Relaxed structures from a DFT study of these cases:
- bis(ethylcyclopentadienyl)ruthenium adsorbed on a full inhibitor layer of butylphosphonic acid (bound by BuPO3H2 + OH* → PC4H10O3* + H2O; 4.5 per nm²) on hydroxylated monoclinic ZrO2(-111), with 4.5 bridging OH per nm²
- the reaction [C4H10O3P]H* + Ru(EtCp)2 → [C4H10O3P]Ru(EtCp)* + EtCpH (Ru(EtCp)2 = bis(ethylcyclopentadienyl)ruthenium) at a full inhibitor layer of butylphosphonic acid (bound by BuPO3H2 + OH* → PC4H10O3* + H2O; 4.5 per nm²) on hydroxylated monoclinic ZrO2(-111), with 4.5 bridging OH per nm²
- the reaction O-H* + Ru(EtCp)2 → O-Ru(EtCp)* + EtCpH (Ru(EtCp)2 = bis(ethylcyclopentadienyl)ruthenium) at a full inhibitor layer of butylphosphonic acid (bound by BuPO3H2 + OH* → PC4H10O3* + H2O; 4.5 per nm²) on hydroxylated monoclinic ZrO2(-111), with 4.5 bridging OH per nm²
- bis(ethylcyclopentadienyl)ruthenium adsorbed on a full inhibitor layer of butylphosphonic acid (bound by BuPO3H2 + OH* → PC4H10O3* + H2O; 4.5 per nm²), less one molecule per cell, on hydroxylated monoclinic ZrO2(-111), with 4.5 bridging OH per nm²
- the reaction [C4H10O3P]H* + Ru(EtCp)2 → [C4H10O3P]Ru(EtCp)* + EtCpH (Ru(EtCp)2 = bis(ethylcyclopentadienyl)ruthenium) at a full inhibitor layer of butylphosphonic acid (bound by BuPO3H2 + OH* → PC4H10O3* + H2O; 4.5 per nm²), less one molecule per cell, on hydroxylated monoclinic ZrO2(-111), with 4.5 bridging OH per nm²
- the reaction O-H* + Ru(EtCp)2 → O-Ru(EtCp)* + EtCpH (Ru(EtCp)2 = bis(ethylcyclopentadienyl)ruthenium) at a full inhibitor layer of butylphosphonic acid (bound by BuPO3H2 + OH* → PC4H10O3* + H2O; 4.5 per nm²), less one molecule per cell, on hydroxylated monoclinic ZrO2(-111), with 4.5 bridging OH per nm²

They can include metastable forms and reference structures, such as a clean host or a free molecule. Learned potentials proposed many of the starting structures, and made any amorphous part.

A slab (C38H84O90P6RuZr36), relaxed in r2SCAN+rVV10 with the first 45 atoms held:
255
Lattice="11.9703 0 0 -4.9808 11.1149 0 0 0 37.5" pbc="T T F"
H 0.136 2.003 6.001
H 6.455 5.707 6.001
H 0.808 9.414 6
H 7.439 2.711 6.131
H 1.79 6.416 6.131
H -3.862 10.115 6.135
O -0.314 2.757 6.399
O 6.005 6.461 6.4
O 0.357 10.167 6.4
O 7.946 3.331 6.665
O 2.297 7.037 6.664
O -3.355 10.739 6.665
O 10.665 0.424 7.316
O 5.014 4.129 7.315
O -0.636 7.834 7.316
O 4.149 0.677 7.63
O 8.146 0.699 7.563
Zr 9.684 2.355 7.648
O -1.501 4.382 7.631
O 2.496 4.404 7.561
Zr 4.033 6.059 7.648
O -3.155 8.109 7.562
O 4.819 8.087 7.63
Zr -1.617 9.764 7.648
Zr 3.741 2.632 8.046
Zr -1.91 6.337 8.046
Zr 4.411 10.042 8.046
Zr 6.226 0.108 8.101
Zr 0.575 3.813 8.1
Zr 6.894 7.518 8.101
O 1.751 2.014 8.175
O 8.07 5.719 8.178
O 2.42 9.424 8.178
Zr 0.501 0.4 8.405
Zr 6.821 4.106 8.405
Zr 1.17 7.811 8.405
O 5.89 2.14 8.743
O 0.24 5.845 8.743
O 6.559 9.55 8.743
O -0.659 2.231 9.026
O 5.661 5.936 9.027
O 0.01 9.641 9.027
O 8.57 3.07 9.241
O 2.919 6.775 9.241
O -2.731 10.48 9.241
O 3.806 3.039 9.981
O -1.845 6.717 9.99
O 4.465 10.437 9.977
O 6.671 0.193 10.314
O 1.028 3.911 10.323
O 7.352 7.594 10.315
O 0.24 0.31 10.539
O 6.568 4.022 10.543
O 0.908 7.723 10.536
Zr 5.554 2.049 10.881
Zr -0.111 5.752 10.891
Zr 6.21 9.448 10.861
O 4.914 7.867 11.014
O 4.247 0.472 11.05
Zr -0.257 2.338 11.15
O -1.403 4.159 11.062
Zr 6.064 6.042 11.135
Zr 0.389 9.751 11.144
Zr 2.973 7.261 11.242
Zr -2.682 10.959 11.238
Zr 8.619 3.521 11.266
O 9.767 1.718 11.436
O 4.104 5.466 11.432
O -1.552 9.15 11.417
Zr 8.427 0.163 11.584
Zr 2.802 3.877 11.581
Zr -2.837 7.555 11.596
O 1.824 1.875 11.816
O 8.133 5.563 11.862
O 2.422 9.284 11.851
O 7.306 1.984 12.102
O 1.678 5.714 12.105
O -3.98 9.387 12.067
O 4.537 2.964 12.448
O 5.121 10.226 12.435
O -1.112 6.615 12.487
O -0.132 2.834 13.18
O 6.156 6.51 13.17
O 0.42 10.171 13.223
O 8.921 3.64 13.439
O -2.321 11.091 13.441
O 3.337 7.472 13.477
O 8.101 0.019 13.69
O 2.469 3.751 13.716
O -3.192 7.501 13.702
O 0.166 0.184 13.826
Zr 1.537 1.748 13.941
Zr 7.89 5.438 13.974
Zr 2.128 9.186 13.958
O 0.881 7.589 14.152
Zr -3.651 9.507 14.241
O 6.544 3.895 14.285
Zr 2.032 5.779 14.311
Zr 5.242 10.826 14.395
O 5.675 1.467 14.467
Zr 7.65 2.043 14.468
Zr 4.568 3.349 14.462
Zr -1.323 3.632 14.644
Zr -1.109 7.083 14.553
O 6.413 8.927 14.649
O 0.167 5.091 14.664
Zr 5.056 7.278 14.67
O 9.768 1.669 14.759
O 4.095 5.41 14.84
Zr -0.676 11.002 14.771
O -2.332 5.47 15.013
O -1.625 9.099 14.982
O 3.263 1.749 15.15
O 3.912 9.168 15.286
O 6.953 6.347 15.694
O 0.542 1.893 15.841
O 1.208 9.823 15.8
O -3.554 10.654 16.131
O 7.504 0.788 16.266
O 8.182 3.286 16.337
H 3.933 9.185 16.252
H 2.853 2.204 16.438
O 1.976 6.357 16.402
O 5.953 11.102 16.493
P 0.387 0.566 16.637
O -0.514 6.932 16.646
O -1.363 3.547 16.784
O 4.945 3.591 16.758
P 1.449 10.991 16.807
O 4.988 0.41 16.944
O 5.142 7.356 16.918
P 6.483 6.668 17.12
H 9.854 1.029 17.321
P 0.726 6.331 17.29
O 2.693 2.674 17.362
P 9.26 3.114 17.392
H -0.212 4.324 17.379
H 5.951 4.61 17.405
H 7.857 8.563 17.421
O 0.5 4.873 17.822
P 4.023 3.223 17.916
O 6.391 5.349 17.945
H 3.066 8.716 17.899
H 4.088 10.16 17.936
O 9.44 1.662 17.967
H 8.625 7.083 17.963
C 7.685 7.647 17.995
H 4.879 1.362 18.2
H 2.734 0.316 18.315
C 0.649 0.889 18.397
H 3.688 5.486 18.441
C 3.269 9.642 18.447
C 2.024 10.523 18.439
H 0.711 1.974 18.507
H 8.622 5.03 18.613
H 0.839 8.253 18.623
O 4.725 2.148 18.82
C 1.046 7.203 18.827
H 7.22 0.374 18.913
H 11.713 0.56 18.914
C 9 4.048 18.893
C 1.885 0.215 18.993
C 3.567 4.559 19.013
H 1.205 10.067 19
H 2.107 7.112 19.066
H -3.277 10.255 19.079
H 2.49 4.424 19.161
H 10.001 4.189 19.319
C 7.263 7.962 19.441
H 7.122 3.119 19.457
H 6.779 8.945 19.461
H -0.858 6.677 19.709
H 6.507 7.248 19.791
H 4.518 8.518 19.759
C 8.086 3.372 19.914
C 3.739 9.279 19.852
C 0.198 6.712 20
H -2.706 8.518 20.024
H 5.038 10.994 20.079
H 4.287 0.036 20.238
H 2.468 1.86 20.225
H 8.546 2.428 20.22
H 5.354 4.837 20.178
H 0.482 5.681 20.233
C 4.298 4.619 20.35
C 2.261 0.791 20.353
C -3.543 7.938 20.426
H 2.912 8.815 20.399
H 8.788 6.908 20.516
C 4.272 10.461 20.647
H 3.649 6.627 20.732
H 4.262 3.64 20.836
H 8.47 0.071 20.883
H 7.252 5.106 20.879
C 3.473 0.099 20.964
H 1.414 0.732 21.045
H -0.024 8.585 21.038
C 7.858 4.235 21.149
C 0.354 7.578 21.244
C 3.697 5.675 21.269
H -1.755 10.199 21.282
H 11.277 1.279 21.428
H -0.679 3.97 21.43
H 8.82 4.627 21.495
H 2.658 5.403 21.501
H 1.419 7.691 21.474
H 4.712 10.135 21.592
H 7.7 9.52 21.716
H 3.855 0.636 21.834
C 8.02 8.476 21.79
H 6.241 3.036 21.955
C 10.953 1.911 22.24
C -1.01 3.337 22.24
H -1.408 6.786 22.23
H 7.185 7.904 22.202
C 7.202 3.448 22.273
H 5.518 6.158 22.333
H 2.818 2.846 22.402
C -0.355 6.98 22.452
H -3.129 8.43 22.508
H 7.843 2.615 22.572
C 4.49 5.859 22.554
H 0.101 6.027 22.736
H 4.535 4.931 23.129
H 7.027 4.068 23.155
H 4.049 6.628 23.192
H -0.311 7.643 23.319
C 2.421 2.753 23.401
C 10.438 1.471 23.498
C -1.531 3.773 23.497
H 2.327 0.535 23.706
H 10.315 0.443 23.802
Ru 0.288 2.632 23.836
H -1.679 4.799 23.802
H 2.136 4.881 24.027
C 2.159 1.53 24.09
C 10.113 2.625 24.284
C 2.054 3.831 24.263
C 1.631 1.859 25.374
H 8.372 2.715 25.485
C 1.56 3.284 25.493
C 9.459 2.653 25.628
H -0.283 5.356 25.734
H 1.316 6.067 25.935
H 9.43 0.523 26.055
H 1.34 1.153 26.139
H 9.75 3.577 26.137
C 0.57 5.428 26.41
C 9.783 1.452 26.507
H 10.861 1.364 26.65
C 1.133 4.044 26.709
H 0.393 3.449 27.253
H 0.247 5.924 27.327
H 1.995 4.143 27.381
H 9.307 1.544 27.484

A slab (C38H84O90P6RuZr36), relaxed in r2SCAN+rVV10 with the first 45 atoms held:
255
Lattice="11.9703 0 0 -4.9808 11.1149 0 0 0 37.5" pbc="T T F"
H 0.136 2.003 6.001
H 6.455 5.707 6.001
H 0.808 9.414 6
H 7.439 2.711 6.131
H 1.79 6.416 6.131
H -3.862 10.115 6.135
O -0.314 2.757 6.399
O 6.005 6.461 6.4
O 0.357 10.167 6.4
O 7.946 3.331 6.665
O 2.297 7.037 6.664
O -3.355 10.739 6.665
O 10.665 0.424 7.316
O 5.014 4.129 7.315
O -0.636 7.834 7.316
O 4.149 0.677 7.63
O 8.146 0.699 7.563
Zr 9.684 2.355 7.648
O -1.501 4.382 7.631
O 2.496 4.404 7.561
Zr 4.033 6.059 7.648
O -3.155 8.109 7.562
O 4.819 8.087 7.63
Zr -1.617 9.764 7.648
Zr 3.741 2.632 8.046
Zr -1.91 6.337 8.046
Zr 4.411 10.042 8.046
Zr 6.226 0.108 8.101
Zr 0.575 3.813 8.1
Zr 6.894 7.518 8.101
O 1.751 2.014 8.175
O 8.07 5.719 8.178
O 2.42 9.424 8.178
Zr 0.501 0.4 8.405
Zr 6.821 4.106 8.405
Zr 1.17 7.811 8.405
O 5.89 2.14 8.743
O 0.24 5.845 8.743
O 6.559 9.55 8.743
O -0.659 2.231 9.026
O 5.661 5.936 9.027
O 0.01 9.641 9.027
O 8.57 3.07 9.241
O 2.919 6.775 9.241
O -2.731 10.48 9.241
O 3.805 3.039 9.981
O -1.845 6.716 9.991
O 4.465 10.436 9.976
O 6.67 0.193 10.314
O 1.028 3.912 10.323
O 7.352 7.594 10.315
O 0.239 0.31 10.539
O 6.568 4.022 10.543
O 0.908 7.723 10.536
Zr 5.553 2.05 10.88
Zr -0.11 5.753 10.892
Zr 6.212 9.447 10.859
O 4.915 7.866 11.015
O 4.247 0.472 11.052
O -1.404 4.159 11.06
Zr 6.064 6.041 11.135
Zr 0.388 9.751 11.144
Zr -0.259 2.339 11.15
Zr 2.973 7.26 11.243
Zr -2.683 10.958 11.238
Zr 8.62 3.52 11.267
O 9.766 1.717 11.436
O 4.104 5.466 11.43
O -1.553 9.15 11.414
Zr 8.426 0.163 11.581
Zr 2.801 3.88 11.581
Zr -2.836 7.554 11.597
O 1.822 1.876 11.815
O 8.135 5.562 11.862
O 2.422 9.283 11.851
O 7.305 1.985 12.102
O 1.678 5.715 12.107
O -3.98 9.385 12.069
O 4.536 2.967 12.445
O 5.12 10.224 12.431
O -1.109 6.617 12.488
O -0.139 2.835 13.181
O 6.156 6.506 13.17
O 0.416 10.163 13.223
O 8.927 3.637 13.443
O -2.323 11.091 13.438
O 3.338 7.467 13.479
O 8.1 0.02 13.687
O 2.469 3.752 13.715
O -3.192 7.5 13.703
O 0.166 0.182 13.821
Zr 1.533 1.75 13.934
Zr 7.894 5.435 13.973
Zr 2.127 9.184 13.957
O 0.884 7.586 14.162
Zr -3.652 9.508 14.242
O 6.544 3.894 14.286
Zr 2.031 5.777 14.322
Zr 5.241 10.825 14.387
O 5.665 1.465 14.456
Zr 7.647 2.045 14.461
Zr 4.565 3.346 14.459
Zr -1.109 7.083 14.555
O 6.415 8.925 14.65
Zr -1.318 3.627 14.665
O 0.169 5.084 14.672
Zr 5.058 7.274 14.671
O 9.762 1.667 14.77
O 4.094 5.408 14.85
Zr -0.683 11.004 14.768
O -2.327 5.468 15.013
O -1.631 9.1 14.983
O 3.255 1.751 15.146
O 3.916 9.166 15.275
O 6.961 6.345 15.689
O 0.515 1.909 15.821
O 1.21 9.829 15.8
O -3.544 10.685 16.139
H 3.929 9.198 16.242
O 7.477 0.811 16.256
O 8.181 3.297 16.344
H 2.829 2.223 16.423
O 1.972 6.343 16.422
O 5.957 11.091 16.475
P 0.379 0.583 16.628
O -0.512 6.942 16.639
O -1.374 3.573 16.821
O 4.949 3.558 16.755
P 1.436 11.003 16.803
O 4.969 0.403 16.944
O 5.151 7.34 16.922
P 6.491 6.646 17.119
H 9.874 1.014 17.255
O 2.662 2.71 17.336
P 0.721 6.354 17.309
P 9.252 3.097 17.401
H -0.23 4.361 17.439
H 5.961 4.58 17.39
H 7.873 8.536 17.465
H 3.072 8.754 17.795
H 4.09 10.209 17.831
O 9.446 1.625 17.915
P 4.002 3.225 17.904
O 0.471 4.916 17.89
O 6.402 5.319 17.929
H 8.627 7.036 17.98
C 7.691 7.607 18.015
H 4.821 1.346 18.204
C 0.585 0.958 18.383
H 0.661 2.047 18.444
H 3.77 5.505 18.421
C 3.297 9.667 18.357
C 2.051 10.546 18.422
H 2.668 0.367 18.466
H 1.025 8.321 18.518
O 4.656 2.131 18.822
H 8.597 4.935 18.764
C 1.015 7.276 18.817
H 7.271 0.396 18.882
H 11.622 0.672 18.874
C 8.956 3.926 18.964
C 3.585 4.584 18.985
H 1.257 10.093 19.019
C 1.773 0.309 19.088
H 2.499 4.511 19.112
H 2.003 7.025 19.21
H -3.406 10.358 19.234
H -1.053 7.062 19.319
H 7.019 3.061 19.387
H 9.944 4.01 19.434
C 7.249 7.886 19.463
H 4.668 8.567 19.543
H 6.751 8.86 19.497
C 3.829 9.242 19.716
C -0.094 7.032 19.846
H 6.504 7.151 19.79
C 7.993 3.165 19.876
H 8.377 2.15 20.019
H -2.766 8.518 20.092
H 4.977 11.04 20.139
H 2.26 2.036 20.247
H 5.368 4.629 20.2
H 0.008 6.021 20.246
H 3.061 8.653 20.218
C 4.285 4.59 20.339
C 2.037 0.978 20.432
H 8.822 6.861 20.502
C 8.4 7.872 20.456
H 4.097 0.346 20.606
H -0.182 9.054 20.58
C 4.25 10.384 20.625
H 4.061 6.695 20.676
H 0.223 3.614 20.94
H 4.069 3.652 20.859
H 3.392 11 20.909
H 1.122 0.97 21.039
C -0.14 8.04 20.994
H 7.406 4.823 21.122
C 3.183 0.342 21.204
C 7.813 3.812 21.243
C 3.831 5.76 21.197
H 2.742 5.723 21.303
H -1.087 7.9 21.525
H 4.694 10.006 21.549
H -2.026 10.422 21.471
H 1.967 8.127 21.576
H 5.943 2.794 21.656
H 8.793 3.924 21.722
C 7.955 8.321 21.839
H 7.587 9.351 21.804
C 0.346 3.947 21.961
C 0.987 7.939 22.014
H 3.394 0.879 22.132
C 6.903 2.981 22.14
H 7.14 7.696 22.214
H 9.529 1.356 22.279
H -1.455 5.237 22.309
H 7.352 2.008 22.355
H 5.567 5.834 22.495
H 1.015 6.947 22.466
H 2.277 2.992 22.572
C 4.479 5.765 22.573
H -3.2 8.281 22.565
C -0.542 4.8 22.686
C 1.435 3.62 22.826
H 0.845 8.669 22.815
H 11.825 0.095 22.881
H 6.709 3.476 23.093
H 4.248 4.844 23.114
C 10.039 1.395 23.228
H 4.13 6.606 23.176
C 11.261 0.729 23.548
Ru -0.421 2.884 23.701
C 0.002 4.996 23.993
C 1.233 4.268 24.088
H -3.189 10.536 24.071
H 2.353 1.076 24.279
C 9.623 2.128 24.38
H 8.735 2.735 24.46
C 2.021 0.185 24.816
H -0.44 5.598 24.772
C -0.356 1.047 24.9
H 2.922 5.038 25.114
H 2.733 3.302 25.23
C 2.177 4.244 25.25
C 10.594 1.914 25.405
H -2.133 10.932 25.426
C 0.805 0.507 25.674
H -4.498 10.716 26.203
H 10.562 2.327 26.402
H 1.077 1.229 26.451
C 1.502 4.422 26.604
H 0.728 3.667 26.749
H 1.029 5.402 26.685
H 2.227 4.339 27.414

A slab (C38H84O90P6RuZr36), relaxed in r2SCAN+rVV10 with the first 45 atoms held:
255
Lattice="11.9703 0 0 -4.9808 11.1149 0 0 0 37.5" pbc="T T F"
H 0.136 2.003 6.001
H 6.455 5.707 6.001
H 0.808 9.414 6
H 7.439 2.711 6.131
H 1.79 6.416 6.131
H -3.862 10.115 6.135
O -0.314 2.757 6.399
O 6.005 6.461 6.4
O 0.357 10.167 6.4
O 7.946 3.331 6.665
O 2.297 7.037 6.664
O -3.355 10.739 6.665
O 10.665 0.424 7.316
O 5.014 4.129 7.315
O -0.636 7.834 7.316
O 4.149 0.677 7.63
O 8.146 0.699 7.563
Zr 9.684 2.355 7.648
O -1.501 4.382 7.631
O 2.496 4.404 7.561
Zr 4.033 6.059 7.648
O -3.155 8.109 7.562
O 4.819 8.087 7.63
Zr -1.617 9.764 7.648
Zr 3.741 2.632 8.046
Zr -1.91 6.337 8.046
Zr 4.411 10.042 8.046
Zr 6.226 0.108 8.101
Zr 0.575 3.813 8.1
Zr 6.894 7.518 8.101
O 1.751 2.014 8.175
O 8.07 5.719 8.178
O 2.42 9.424 8.178
Zr 0.501 0.4 8.405
Zr 6.821 4.106 8.405
Zr 1.17 7.811 8.405
O 5.89 2.14 8.743
O 0.24 5.845 8.743
O 6.559 9.55 8.743
O -0.659 2.231 9.026
O 5.661 5.936 9.027
O 0.01 9.641 9.027
O 8.57 3.07 9.241
O 2.919 6.775 9.241
O -2.731 10.48 9.241
O 3.806 3.04 9.982
O -1.843 6.716 9.989
O 4.464 10.438 9.976
O 6.671 0.192 10.313
O 1.029 3.913 10.324
O 7.351 7.592 10.314
O 0.24 0.312 10.538
O 6.567 4.022 10.543
O 0.908 7.724 10.537
Zr 5.555 2.05 10.881
Zr -0.108 5.751 10.892
Zr 6.208 9.448 10.857
O 4.248 0.473 11.047
O 4.914 7.866 11.014
O -1.404 4.158 11.06
Zr 6.064 6.041 11.135
Zr 0.388 9.751 11.146
Zr -0.259 2.339 11.152
Zr 2.972 7.262 11.244
Zr -2.68 10.963 11.234
Zr 8.619 3.519 11.268
O 9.767 1.717 11.439
O 4.103 5.468 11.433
O -1.552 9.151 11.419
Zr 8.424 0.163 11.583
Zr 2.802 3.881 11.583
Zr -2.835 7.551 11.59
O 1.824 1.88 11.814
O 8.133 5.56 11.862
O 2.42 9.284 11.855
O 7.306 1.984 12.102
O 1.679 5.717 12.11
O -3.979 9.387 12.057
O 4.539 2.967 12.45
O 5.116 10.221 12.43
O -1.112 6.612 12.484
O -0.132 2.842 13.183
O 6.151 6.502 13.174
O 0.422 10.177 13.225
O 8.924 3.635 13.446
O -2.318 11.099 13.429
O 3.339 7.476 13.484
O 8.104 0.02 13.691
O 2.469 3.754 13.716
O -3.195 7.497 13.695
O 0.159 0.194 13.801
Zr 1.54 1.751 13.934
Zr 7.89 5.436 13.974
Zr 2.125 9.188 13.964
O 0.879 7.59 14.148
Zr -3.652 9.507 14.211
O 6.55 3.893 14.295
Zr 2.028 5.783 14.323
Zr 5.243 10.826 14.386
O 5.677 1.468 14.474
Zr 7.654 2.042 14.479
Zr 4.571 3.351 14.462
Zr -1.112 7.085 14.548
O 6.413 8.927 14.64
Zr -1.32 3.632 14.658
O 0.169 5.091 14.677
Zr 5.055 7.275 14.676
O 9.771 1.668 14.772
O 4.088 5.411 14.849
Zr -0.682 11.007 14.772
O -2.332 5.468 15.012
O -1.627 9.1 14.964
O 3.263 1.757 15.151
O 3.911 9.169 15.298
O 6.956 6.348 15.698
O 0.537 1.908 15.839
O 1.195 9.819 15.806
O -3.533 10.675 16.056
O 7.515 0.767 16.268
H 3.936 9.19 16.264
H 2.823 2.293 16.433
O 8.177 3.265 16.368
O 1.963 6.387 16.421
O 5.976 11.085 16.475
P 0.404 0.562 16.601
O -0.531 6.948 16.636
O -1.374 3.564 16.807
O 4.984 3.612 16.761
P 1.448 10.986 16.81
O 4.995 0.427 16.943
O 5.141 7.342 16.927
P 6.499 6.685 17.125
H 7.827 8.581 17.212
H 9.897 1.002 17.283
O 2.671 2.816 17.319
P 0.704 6.355 17.296
P 9.265 3.084 17.413
H -0.225 4.341 17.404
H 6.03 4.623 17.43
O 0.49 4.897 17.832
O 9.481 1.619 17.944
P 4.026 3.287 17.899
C 7.677 7.76 17.922
O 6.452 5.372 17.966
H 8.631 7.224 17.99
H 3.085 8.718 18.005
H 4.086 10.173 18.084
H 2.875 0.617 18.231
H 4.849 1.397 18.173
C 0.735 0.781 18.357
H 3.89 5.562 18.515
C 3.24 9.656 18.549
H -2.898 10.22 18.452
C 1.993 10.53 18.456
H 0.717 1.852 18.577
H 1.031 8.278 18.612
C 2.059 0.149 18.773
O 4.658 2.169 18.805
H 8.636 4.946 18.751
C 0.963 7.22 18.846
H -0.1 0.313 18.889
H 7.165 0.392 18.918
C 8.983 3.935 18.964
H 2.516 4.605 19.038
C 3.61 4.625 19.009
H 1.151 10.09 18.996
H 6.296 8.863 19.154
H 1.927 6.909 19.26
C 7.245 8.33 19.277
H 7.053 3.051 19.406
H 9.973 4.009 19.432
H -1.101 7.38 19.437
H -3.991 9.084 19.569
C -0.168 6.97 19.846
C 8.025 3.188 19.893
H -0.328 5.893 19.959
H 4.421 8.594 19.98
C 3.604 9.32 19.995
H 8.43 2.187 20.065
H -1.332 9.646 20.13
H 6.372 6.576 20.182
H 4.481 0.082 20.268
C 2.324 0.225 20.266
H 4.814 11.091 20.34
C 4.186 4.526 20.419
H 5.278 4.527 20.381
H 8.094 6.75 20.437
C 7.153 7.31 20.401
H 2.758 8.814 20.473
H 2.364 1.27 20.594
C -1.362 10.625 20.617
H -0.245 1.586 20.794
C 4.007 10.533 20.824
H -3.499 10.895 20.812
H 3.898 3.569 20.868
H 4.077 6.616 20.902
H 8.149 0.105 20.955
H 1.605 3.525 21.085
H 7.297 4.812 21.112
H 0.363 8.628 21.131
C 7.83 3.868 21.244
H 2.603 5.731 21.219
C 0.094 7.571 21.224
C 3.694 5.67 21.297
C -0.253 2.363 21.541
C 0.728 3.388 21.699
H 8.81 4.122 21.662
H 0.963 7.076 21.671
H -1.974 7.962 21.737
H -1.244 10.465 21.69
H 6.088 2.706 21.807
C 6.895 7.957 21.754
H 5.923 8.454 21.778
H 4.346 10.24 21.82
H 7.654 8.712 21.978
C -1.113 7.421 22.139
C 7.066 2.977 22.213
H -1.398 6.369 22.229
H 7.609 2.046 22.396
H 3.902 1.506 22.498
C 10.716 2.56 22.536
H 6.913 7.22 22.56
H 9.835 1.951 22.675
C 0.327 4.215 22.793
C 4.089 5.511 22.757
H 5.169 5.378 22.86
H -0.918 7.805 23.143
H -3.137 10.659 23.076
H 6.905 3.462 23.178
H 3.6 4.635 23.193
H 0.86 5.081 23.157
C -0.908 3.709 23.318
H 3.801 6.384 23.347
Ru 0.64 2.185 23.528
C 3.939 1.579 23.588
H 5.942 0.741 23.708
C 1.681 0.29 23.839
H 4.268 2.595 23.82
H -0.33 10.664 23.902
H 9.498 4.989 23.961
C 4.952 0.572 24.137
C 2.576 1.36 24.162
C -1.739 4.304 24.41
C 0.553 0.36 24.711
H 6.703 10.797 24.718
H 9.649 3.506 24.879
H -0.405 5.903 25.025
H 5.03 0.652 25.223
C 1.987 2.087 25.245
C -0.934 5.054 25.463
C 0.742 1.474 25.584
H 2.429 2.944 25.732
H -0.19 4.396 25.915
H -1.583 5.44 26.249
H 0.071 1.785 26.369
